Relaxed structures from a DFT study of the coincidence interface of B20 CoSi(001) with O-terminated α-quartz SiO2(0001)

They can include metastable forms and reference structures, such as a clean host or a free molecule. Learned potentials proposed many of the starting structures, and made any amorphous part.

A slab (Co66O84Si101), relaxed in r2SCAN with the first 21 atoms held:
251
Lattice="8.7644 0 0 -4.3822 17.5288 0 0 0 31.2705" pbc="T T F"
Si 2.687 0.534 24.104
Si 7.07 3.038 24.104
Si 2.687 5.542 24.104
Si -1.695 8.046 24.104
Si 2.687 10.55 24.104
Si -1.695 13.054 24.104
Si 2.687 15.558 24.104
O 2.443 2.021 24.743
O 6.825 4.525 24.743
O 2.443 7.029 24.743
O -1.939 9.533 24.743
O 2.443 12.037 24.743
O -1.939 14.541 24.743
O 2.443 17.045 24.743
O 7.586 2.021 25.271
O 3.204 4.525 25.271
O -1.179 7.029 25.271
O 3.204 9.533 25.271
O -1.179 12.037 25.271
O 3.204 14.541 25.271
O -1.179 17.045 25.271
Si 7.426 3.177 6.546
Si -1.33 7.571 6.546
Si 3.06 7.572 6.548
Co 2.236 0.995 6.615
Co 6.613 0.996 6.603
Si 3.047 3.175 6.557
Co 2.248 5.383 6.592
Co 6.623 5.383 6.586
Co -2.135 9.775 6.604
Co 2.252 9.779 6.608
Si -1.325 11.956 6.569
Si 3.057 11.96 6.57
Co -2.142 14.149 6.616
Co 2.24 14.15 6.62
Si -1.334 16.332 6.571
Si 3.043 16.328 6.566
Si 0.058 5.445 7.15
Si 0.046 1.06 7.164
Si 4.427 1.056 7.179
Si 4.438 5.446 7.168
Si 0.062 9.836 7.164
Si 4.447 9.84 7.178
Si 0.053 14.212 7.18
Si 4.435 14.212 7.187
Co 0.895 3.209 7.383
Co 5.273 3.212 7.385
Co 0.907 7.604 7.37
Co 5.283 7.605 7.393
Co 0.903 11.986 7.413
Co 5.287 11.985 7.415
Co -3.49 16.364 7.401
Co 0.89 16.36 7.413
Si 2.252 1.896 8.703
Si 6.633 1.902 8.691
Co 3.139 4.122 8.673
Co 7.531 4.127 8.658
Si 2.273 6.285 8.678
Si 6.642 6.283 8.669
Co -1.233 8.513 8.666
Co 3.164 8.517 8.67
Si -2.109 10.668 8.7
Si 2.283 10.672 8.701
Co -1.22 12.898 8.692
Co 3.146 12.896 8.699
Si 2.253 15.047 8.712
Si -2.121 15.053 8.696
Co -1.246 17.27 8.702
Co 3.131 17.282 8.677
Si 0.901 4.099 9.488
Si 5.271 4.104 9.481
Co 0.015 6.339 9.508
Si 0.911 8.497 9.465
Si 5.288 8.485 9.516
Si 0.902 12.866 9.531
Si 5.275 12.871 9.523
Si -3.503 17.26 9.502
Si 0.882 17.254 9.513
Co 0.007 1.969 9.56
Co 4.377 1.953 9.562
Co 4.397 6.336 9.558
Co 0.023 10.725 9.562
Co 4.416 10.728 9.585
Co 0.003 15.113 9.592
Co 4.382 15.101 9.568
Co 6.573 1.054 10.848
Co 2.215 5.406 10.821
Co 6.587 5.419 10.799
Co 2.227 9.806 10.833
Co -2.156 14.174 10.8
Co 2.209 1.031 10.862
Si 3.099 3.292 10.944
Si 7.465 3.287 10.894
Si -1.305 7.642 10.883
Si 3.131 7.661 10.894
Co -2.158 9.812 10.855
Si 3.098 12.035 10.916
Si -1.254 12.061 10.927
Co 2.189 14.184 10.865
Si 3.074 16.434 10.899
Si -1.325 16.379 11.002
Si 0.088 5.475 11.627
Co 0.975 7.61 11.642
Si 0.029 1.126 11.7
Si 4.416 1.118 11.716
Co 5.316 3.27 11.676
Si 4.488 5.451 11.747
Si 0.104 9.855 11.695
Co 0.956 16.411 11.742
Co -3.5 16.454 11.705
Co 0.979 3.237 11.789
Co 5.345 7.654 11.766
Si 4.506 9.897 11.771
Co 0.973 11.962 11.797
Co 5.376 12.068 11.807
Si 0.049 14.263 11.774
Si 4.52 14.286 11.757
Co 7.593 4.217 12.939
Co -1.193 8.531 12.963
Co 3.15 8.557 12.982
Co 3.146 12.905 12.965
Si 6.598 2.109 13.145
Co 3.083 4.183 13.09
Si 6.626 6.271 13.133
Si -2.056 10.724 13.058
Co -1.132 12.866 13.065
Co -1.292 17.282 13.125
Co 3.048 17.384 13.095
Si 2.26 1.931 13.175
Si 2.256 6.316 13.168
Co -2.205 14.892 13.218
Si 2.258 15.008 13.178
Si 2.314 10.699 13.287
Co 0.062 6.469 13.733
Si 0.998 8.524 13.742
Si -3.461 17.355 13.747
Co 4.429 2.067 13.801
Co 4.396 6.343 13.786
Co 0.181 15.238 13.823
Co 4.324 15.245 13.797
Si 0.885 17.441 13.782
Co -0.044 1.957 13.875
Co 0.126 10.67 13.92
Co 4.5 10.759 13.917
Si 0.88 4.328 14.022
Si 5.219 13.11 14.03
Si 1.014 12.903 14.11
Si 5.094 8.474 14.273
Si 4.622 4.162 14.889
Co -2.062 9.829 15.013
Si -1.689 15.617 15.148
Si 7.51 0.646 15.266
O 4.879 12.227 15.421
O 0.964 3.728 15.592
O 4.719 7.392 15.556
O -0.289 10.224 15.727
O 1.306 13.095 15.74
O 4.341 2.716 15.762
Si 0.256 6.825 15.767
O -0.23 15.173 15.825
O 5.516 4.976 16.051
O 6.173 0.89 16.183
O 1.228 8.099 16.174
O 4.094 17.4 16.282
O -2.599 15.812 16.445
O 6.049 10.241 16.651
Si 4.943 6.34 16.806
Si 0.564 14.074 16.809
Si 4.973 1.713 16.927
O -0.143 5.76 16.894
Si 0.351 9.328 16.913
Si 5.09 11.482 16.916
Si 0.41 4.221 17.066
Si -3.739 16.578 17.31
O 3.554 5.83 17.43
O 3.836 0.702 17.451
O -0.708 3.164 17.505
O -0.767 8.347 17.535
O 3.663 10.965 17.462
O -0.506 13.226 17.625
O 1.575 14.928 17.707
O 5.8 7.097 17.92
O 1.232 10.164 17.917
O -3.063 12.628 17.87
O 4.127 15.464 17.992
O 5.575 2.592 18.112
O 1.364 0.124 18.231
O 1.547 4.41 18.168
Si -1.807 7.922 18.726
Si 2.644 10.523 18.651
Si -1.715 12.998 18.7
Si 2.845 0.518 18.768
Si 7.01 2.994 18.765
Si 2.713 5.385 18.763
Si 2.706 15.403 18.785
O 2.38 16.876 19.346
O 2.699 1.938 19.461
O 6.86 4.418 19.453
O 2.258 6.756 19.454
O 3.144 9.229 19.463
O -2.193 9.278 19.485
O -1.947 14.393 19.45
O -1.318 11.77 19.644
O 2.369 11.79 19.575
O 7.523 1.822 19.717
O -1.133 6.892 19.746
O -1.017 16.85 19.696
O 3.475 4.439 19.805
O 2.899 14.333 19.931
Si 2.844 7.941 20.432
Si 7.255 0.416 20.497
Si -1.582 10.415 20.505
Si -1.403 15.492 20.53
Si 3.061 3.06 20.583
Si 7.315 5.522 20.564
Si 2.834 12.898 20.664
O 4.247 7.503 21.095
O -0.164 9.977 21.118
O 4.269 17.481 21.135
O -0.069 5.056 21.219
O 4.298 12.542 21.212
O -0.02 14.964 21.156
O 4.402 2.582 21.301
O 1.764 3.225 21.515
O 1.706 8.228 21.51
O 6.074 0.576 21.564
O 6.088 5.695 21.569
O 6.069 10.649 21.618
O -2.603 15.732 21.563
O 1.692 12.994 21.773
Si 0.615 4.065 22.322
Si 4.951 6.612 22.288
Si 0.576 9.098 22.291
Si -3.774 16.589 22.31
Si 5.007 1.511 22.362
Si 4.971 11.582 22.355
Si 0.603 14.041 22.36
O 3.81 0.588 22.895
O -0.558 3.118 22.891
O 3.806 5.66 22.895
O -0.548 8.132 22.916
O 3.808 10.628 22.907
O -0.61 13.142 22.893
O 3.84 15.638 22.915
O 1.315 0.014 23.385
O 1.328 4.968 23.43
O 5.699 7.547 23.356
O 1.32 10.028 23.366
O -3.076 12.504 23.442
O 1.322 15.013 23.406
O 5.732 2.395 23.471

A slab (Co66O84Si101), relaxed in r2SCAN with the first 21 atoms held:
251
Lattice="8.7644 0 0 -4.3822 17.5288 0 0 0 31.2705" pbc="T T F"
Si 2.687 0.534 24.104
Si 7.07 3.038 24.104
Si 2.687 5.542 24.104
Si -1.695 8.046 24.104
Si 2.687 10.55 24.104
Si -1.695 13.054 24.104
Si 2.687 15.558 24.104
O 2.443 2.021 24.743
O 6.825 4.525 24.743
O 2.443 7.029 24.743
O -1.939 9.533 24.743
O 2.443 12.037 24.743
O -1.939 14.541 24.743
O 2.443 17.045 24.743
O 7.586 2.021 25.271
O 3.204 4.525 25.271
O -1.179 7.029 25.271
O 3.204 9.533 25.271
O -1.179 12.037 25.271
O 3.204 14.541 25.271
O -1.179 17.045 25.271
Si 3.098 6.548 6.644
Si -1.284 6.551 6.65
Si -1.295 10.942 6.603
Si 3.086 10.941 6.597
Si -1.294 15.35 6.628
Si 3.086 15.351 6.629
Co 2.285 0.024 6.701
Co 6.665 0.024 6.706
Si 3.099 2.195 6.675
Si 7.479 2.196 6.679
Co 2.289 4.375 6.716
Co 6.67 4.376 6.718
Co -2.096 8.75 6.667
Co 2.284 8.747 6.66
Co -2.103 13.16 6.652
Co 2.277 13.159 6.651
Si 0.097 8.811 7.237
Si 4.48 8.813 7.228
Si 0.091 13.222 7.22
Si 4.474 13.222 7.213
Si 0.097 0.082 7.269
Si 4.479 0.085 7.276
Si 0.1 4.436 7.283
Si 4.483 4.44 7.288
Co 0.932 10.977 7.427
Co 5.318 10.978 7.427
Co 0.944 2.221 7.519
Co 5.326 2.224 7.528
Co 0.945 6.581 7.485
Co 5.329 6.584 7.489
Co -3.449 15.383 7.458
Co 0.933 15.383 7.467
Si -2.082 9.665 8.744
Si 2.294 9.658 8.731
Co -1.211 11.894 8.718
Co 3.177 11.893 8.709
Si -2.093 14.051 8.744
Si 2.288 14.054 8.741
Si 2.315 0.91 8.805
Si 6.692 0.91 8.81
Co 3.198 3.129 8.807
Co 7.579 3.132 8.81
Si 2.315 5.276 8.803
Si 6.695 5.279 8.805
Co -1.192 7.507 8.764
Co 3.193 7.503 8.755
Co -1.202 16.285 8.756
Co 3.181 16.286 8.76
Si 0.926 11.872 9.519
Si 5.314 11.876 9.526
Si 0.95 3.092 9.635
Si 5.325 3.106 9.65
Si 0.941 7.47 9.579
Si 5.324 7.485 9.582
Co 0.045 9.719 9.615
Co 4.434 9.72 9.59
Co 0.033 14.1 9.602
Co 4.419 14.108 9.589
Si -3.446 16.258 9.573
Si 0.931 16.263 9.586
Co 0.057 0.965 9.681
Co 4.444 0.968 9.686
Co 0.066 5.327 9.681
Co 4.452 5.338 9.678
Co 2.24 0.041 10.936
Co -2.127 8.813 10.903
Co 2.246 8.798 10.875
Si 3.116 11.031 10.915
Co -2.129 13.174 10.894
Co 2.229 13.182 10.878
Co 6.643 0.05 10.955
Si 3.139 2.268 11.049
Co 2.251 4.413 10.957
Co 6.651 4.432 10.968
Si 3.125 6.64 10.984
Si -1.226 6.677 10.991
Si -1.245 11.051 10.976
Si -1.258 15.426 10.968
Si 3.123 15.435 10.979
Si 7.533 2.298 11.051
Si 4.479 8.878 11.73
Co 0.977 11.022 11.734
Si 0.054 13.233 11.736
Si 4.458 13.228 11.688
Si 0.145 0.075 11.83
Si 0.138 8.848 11.77
Co 5.386 11.033 11.756
Co -3.388 15.364 11.783
Co 0.959 15.424 11.771
Si 4.528 0.11 11.857
Co 1.005 2.199 11.916
Co 5.384 2.298 11.914
Si 0.162 4.476 11.867
Si 4.522 4.514 11.873
Co 1.012 6.603 11.852
Co 5.392 6.685 11.852
Co 3.156 7.545 13.021
Co 3.177 3.163 13.111
Si 6.734 5.38 13.127
Co -1.165 7.559 13.085
Co 3.082 11.931 13.07
Si 2.234 14.171 13.126
Co -1.24 16.3 13.057
Co 3.272 16.282 13.107
Si 6.714 0.973 13.153
Co 7.672 3.172 13.181
Si -2.125 9.584 13.205
Si 2.273 9.639 13.198
Si -2.127 14.081 13.258
Si 2.298 0.882 13.388
Si 2.307 5.3 13.383
Co -1.338 11.88 13.353
Co 0.1 9.801 13.819
Co 4.439 9.828 13.774
Si 0.943 12.01 13.758
Si 5.249 12.007 13.798
Co 0.061 14.083 13.798
Co 4.343 14.087 13.801
Co 0.091 0.908 14.022
Co 4.486 0.907 14.006
Co 0.112 5.439 14.009
Co 4.514 5.396 13.994
Si 5.244 7.71 14.034
Si -3.347 16.211 14.13
Si 1.049 3.076 14.228
Si 1.006 7.609 14.201
Si 5.219 3.191 14.303
Si 0.644 16.203 14.424
Co 6.797 4.596 15.117
Co 2.358 17.516 15.071
Si -1.265 10.877 15.334
Si 3.237 12.899 15.292
O 4.937 6.958 15.473
O 4.789 2.183 15.578
O 0.28 15.064 15.644
O 8.433 0.424 15.822
O 1.383 3.156 15.845
O -0.27 5.119 15.813
O 1.387 7.912 15.801
O -3.038 16.036 15.751
O 0.09 10.168 15.924
O 4.161 11.87 16.14
O 2.004 13.217 16.3
O -2.375 10.606 16.461
O 6.023 0.164 16.719
O 6.088 5.007 16.72
Si -3.983 16.854 16.822
Si 0.504 4.102 16.861
Si 0.801 8.979 16.881
Si 0.787 14.132 16.907
Si 5.061 1.395 17.04
Si 5.227 6.315 16.996
Si 5.202 11.383 17.284
O -0.416 13.175 17.412
O 3.624 0.858 17.495
O 3.752 15.788 17.461
O -0.561 3.18 17.617
O 3.803 5.932 17.61
O 1.911 9.799 17.682
O 5.949 7.497 17.819
O -0.298 8.257 17.762
O 1.404 4.966 17.858
O 1.222 0.048 17.981
O -2.912 12.658 17.979
O 5.677 2.464 18.061
O 1.301 15.057 18.089
O 4.399 10.385 18.211
Si 2.58 0.575 18.7
Si 2.675 5.525 18.699
Si -1.575 7.999 18.74
Si -1.49 13.05 18.673
Si 2.724 15.557 18.712
Si 7.048 3.003 18.751
Si 2.897 10.372 18.85
O 2.486 11.864 19.3
O 2.305 1.96 19.447
O -1.933 9.41 19.413
O -1.707 14.464 19.357
O 6.774 4.408 19.47
O 2.283 6.879 19.474
O 2.484 16.915 19.499
O 3.27 14.356 19.631
O 3.193 4.401 19.718
O -1.048 11.861 19.655
O -1.231 16.991 19.708
O 7.569 1.904 19.795
O -1.191 6.882 19.81
O 2.95 9.364 20.063
Si 2.898 12.993 20.439
Si 2.901 3.02 20.529
Si -1.413 10.504 20.506
Si -1.437 15.594 20.507
Si 7.308 0.516 20.581
Si 7.298 5.476 20.574
Si 2.81 7.869 20.657
O 4.298 2.512 21.141
O 8.701 0.079 21.239
O -0.062 5.007 21.187
O 4.264 7.421 21.174
O -0.036 9.975 21.153
O 4.242 12.514 21.174
O -0.083 15.188 21.258
O 1.638 13.213 21.411
O -2.623 10.747 21.527
O -2.711 15.665 21.481
O 6.094 0.648 21.615
O 1.768 3.192 21.645
O 6.133 5.631 21.659
O 1.668 7.962 21.77
Si 4.97 1.587 22.313
Si 0.607 4.075 22.348
Si 0.597 9.038 22.345
Si 4.981 11.593 22.307
Si 0.585 14.11 22.288
Si -3.781 16.577 22.31
Si 4.986 6.54 22.352
O 3.808 0.647 22.905
O -0.554 3.12 22.919
O 3.826 5.588 22.925
O -0.613 8.146 22.894
O 3.848 10.631 22.925
O -0.574 13.16 22.88
O 3.816 15.641 22.898
O 5.698 2.519 23.396
O 1.3 5.016 23.444
O 5.684 7.506 23.423
O 1.331 10.005 23.388
O -3.061 12.524 23.392
O 1.356 14.95 23.408
O -3.031 17.454 23.418

A slab (Co67O84Si102), relaxed in r2SCAN with the first 21 atoms held:
253
Lattice="8.7644 0 0 -4.3822 17.5288 0 0 0 31.2705" pbc="T T F"
Si 2.687 0.534 24.104
Si 7.07 3.038 24.104
Si 2.687 5.542 24.104
Si -1.695 8.046 24.104
Si 2.687 10.55 24.104
Si -1.695 13.054 24.104
Si 2.687 15.558 24.104
O 2.443 2.021 24.743
O 6.825 4.525 24.743
O 2.443 7.029 24.743
O -1.939 9.533 24.743
O 2.443 12.037 24.743
O -1.939 14.541 24.743
O 2.443 17.045 24.743
O 7.586 2.021 25.271
O 3.204 4.525 25.271
O -1.179 7.029 25.271
O 3.204 9.533 25.271
O -1.179 12.037 25.271
O 3.204 14.541 25.271
O -1.179 17.045 25.271
Co 1.778 0.5 6.646
Co 6.158 0.504 6.64
Si 2.59 2.684 6.61
Si 6.972 2.69 6.603
Si 2.597 7.062 6.635
Si 6.976 7.062 6.63
Si -1.795 11.427 6.608
Si 2.592 11.425 6.607
Co -2.605 13.633 6.647
Co 1.779 13.632 6.639
Si -1.799 15.823 6.603
Si 2.582 15.824 6.589
Co 1.785 4.885 6.669
Co 6.163 4.889 6.668
Co 1.785 9.249 6.675
Co 6.162 9.249 6.667
Si 3.971 0.564 7.217
Si 8.355 0.564 7.208
Si -0.403 4.948 7.229
Si 3.978 4.949 7.24
Si -0.406 9.306 7.232
Si 3.976 9.307 7.247
Si -0.408 13.697 7.211
Si 3.973 13.695 7.212
Co 0.436 2.719 7.441
Co 4.819 2.723 7.443
Co 0.439 11.457 7.44
Co -3.954 15.857 7.428
Co 0.429 15.86 7.431
Co 0.443 7.087 7.469
Co 4.822 7.09 7.48
Co 4.817 11.456 7.454
Si 1.792 1.391 8.737
Si 6.182 1.407 8.728
Co 2.682 3.628 8.731
Co 7.068 3.634 8.729
Co -1.705 12.378 8.719
Co 2.684 12.373 8.722
Si -2.589 14.545 8.729
Si 1.794 14.538 8.714
Co -1.712 16.766 8.725
Co 2.673 16.774 8.709
Si 1.814 5.78 8.768
Si 6.188 5.781 8.769
Co -1.695 8.001 8.755
Co 2.69 7.995 8.77
Si 1.812 10.144 8.762
Si 6.179 10.141 8.755
Si 0.435 3.606 9.547
Si 0.428 12.354 9.523
Si -3.95 16.746 9.54
Si 0.415 16.762 9.535
Co 3.925 1.454 9.584
Co 8.313 1.463 9.59
Si 4.821 3.611 9.552
Co -0.444 5.834 9.636
Si 0.44 7.961 9.581
Si 4.819 7.965 9.594
Co -0.447 10.184 9.609
Si 4.809 12.344 9.552
Co -0.466 14.617 9.593
Co 3.929 14.58 9.588
Co 3.939 5.821 9.659
Co 3.951 10.185 9.656
Co 1.772 13.656 10.839
Co 1.769 0.53 10.894
Co 6.122 0.56 10.864
Si 2.638 2.779 10.934
Co 1.73 4.913 10.91
Co 6.154 4.923 10.916
Co 1.76 9.265 10.922
Co 6.156 9.283 10.926
Si -1.766 11.527 10.912
Si 2.644 11.502 10.937
Co -2.641 13.669 10.854
Si 2.627 15.947 10.893
Si 7.028 2.802 10.97
Si 2.647 7.129 11.029
Si -1.742 7.156 11.004
Si -1.774 15.893 11.055
Si 8.391 0.597 11.705
Co 4.883 2.779 11.733
Co 0.481 11.461 11.715
Si -0.427 13.713 11.678
Si 3.96 0.655 11.763
Co 0.501 2.753 11.782
Si -0.399 4.969 11.809
Co 0.47 7.097 11.849
Co 4.885 7.13 11.798
Si -0.367 9.323 11.79
Si 4.054 13.75 11.766
Co -3.93 15.899 11.753
Co 0.455 15.967 11.764
Si 4.067 4.96 11.872
Si 4.048 9.291 11.878
Co 4.867 11.506 11.855
Si 1.818 14.573 12.91
Co 2.656 3.597 12.994
Co -1.704 12.375 13.015
Co 2.662 16.861 13.024
Si 6.172 1.545 13.137
Co 7.035 3.704 13.147
Si -2.532 10.225 13.085
Co 2.74 12.343 13.086
Si 1.813 1.416 13.214
Si 1.807 5.647 13.173
Si 6.208 5.865 13.207
Co -1.689 8.091 13.207
Co 2.565 8.067 13.151
Si 1.822 10.206 13.174
Co -1.703 16.826 13.253
Co -2.625 14.543 13.421
Co -0.257 14.375 13.747
Co 8.31 1.435 13.774
Si 0.492 12.304 13.823
Co 3.997 1.6 13.879
Co 3.946 5.912 13.922
Co -0.369 10.304 13.932
Co 3.813 14.662 13.871
Si -3.888 16.782 13.899
Si 0.422 17.072 13.87
Si 0.46 3.579 14.043
Co -0.33 5.816 14.012
Si 4.946 12.638 14.009
Si 0.371 8.136 14.106
Co 4.021 10.117 14.072
Si 5.199 4.153 14.794
Co 1.615 15.589 14.88
Si 5.822 8.837 14.987
Si 2.439 13.459 15.033
Co 1.581 6.625 15.136
Si 3.326 8.263 15.197
Si -1.572 15.48 15.182
Si 2.725 17.398 15.327
O 4.711 11.699 15.413
O 0.233 9.232 15.521
O 4.697 2.686 15.561
O 0.94 3.351 15.622
O 4.813 7.511 15.784
O 4.413 17.185 15.761
O 0.064 5.755 15.934
O 0.006 15.067 15.955
O 5.804 5.04 16.103
O 6.2 9.784 16.303
O 6.488 0.909 16.422
O 2.316 8.055 16.53
O 1.848 13.088 16.501
O -2.414 15.626 16.555
Si 0.472 4.402 16.796
Si 5.311 11.071 16.835
Si 5.172 1.767 16.889
Si 5.302 6.311 16.96
Si 0.973 8.966 16.968
Si -3.608 16.553 17.131
Si 0.734 14.119 17.155
O 3.961 0.818 17.39
O -0.662 3.617 17.607
O -2.715 12.25 17.631
O 6.394 7.157 17.732
O 1.504 10.283 17.696
O 4.071 10.522 17.669
O 1.65 4.886 17.77
O 4.017 5.916 17.775
O -0.354 13.175 17.783
O 4.037 15.683 17.838
O 1.414 0.25 17.915
O 0.013 8.117 17.899
O 5.653 2.746 18.052
O 1.456 15.153 18.116
Si 2.87 0.544 18.611
Si 2.79 10.567 18.678
Si -1.656 12.902 18.704
Si 7.036 3.226 18.771
Si 2.774 5.517 18.751
Si -1.353 7.92 18.757
Si 2.799 15.605 18.909
O -1.906 9.342 19.278
O 2.584 12.017 19.32
O 2.676 1.885 19.434
O -2.088 14.308 19.356
O 2.516 17.082 19.427
O 6.689 4.587 19.526
O 2.313 6.878 19.453
O -1.126 16.764 19.464
O 7.584 2.053 19.723
O 2.997 9.386 19.733
O 3.223 4.416 19.804
O -1.278 11.822 19.803
O -1.069 6.961 19.986
O 3.203 14.498 19.975
Si -1.511 15.462 20.398
Si 7.33 0.663 20.547
Si 2.849 7.976 20.543
Si -1.511 10.381 20.506
Si 2.974 3.01 20.573
Si 2.939 13.011 20.58
Si 7.311 5.551 20.683
O 4.286 7.526 21.121
O -0.11 9.936 21.146
O -0.141 14.966 21.085
O 8.698 0.169 21.213
O -0.067 4.954 21.202
O 4.319 12.495 21.202
O 4.349 2.639 21.286
O -2.702 15.786 21.414
O 1.707 3.082 21.548
O 6.028 10.509 21.528
O 1.663 13.083 21.543
O 6.106 0.751 21.566
O 6.139 5.718 21.743
O 1.721 8.114 21.658
Si 0.616 3.998 22.337
Si 4.952 6.643 22.349
Si 0.59 9.055 22.345
Si 4.994 11.501 22.318
Si 0.581 14.071 22.275
Si -3.793 16.643 22.286
Si 4.977 1.6 22.37
O 3.812 0.625 22.888
O -0.573 3.071 22.896
O 3.792 5.678 22.893
O -0.57 8.103 22.913
O 3.806 10.596 22.898
O -0.57 13.156 22.904
O 3.827 15.689 22.887
O 1.356 15.02 23.306
O 1.346 4.928 23.41
O 5.653 7.602 23.42
O 1.307 10.025 23.394
O -3.01 12.425 23.373
O -3.039 17.498 23.4
O 5.682 2.479 23.494
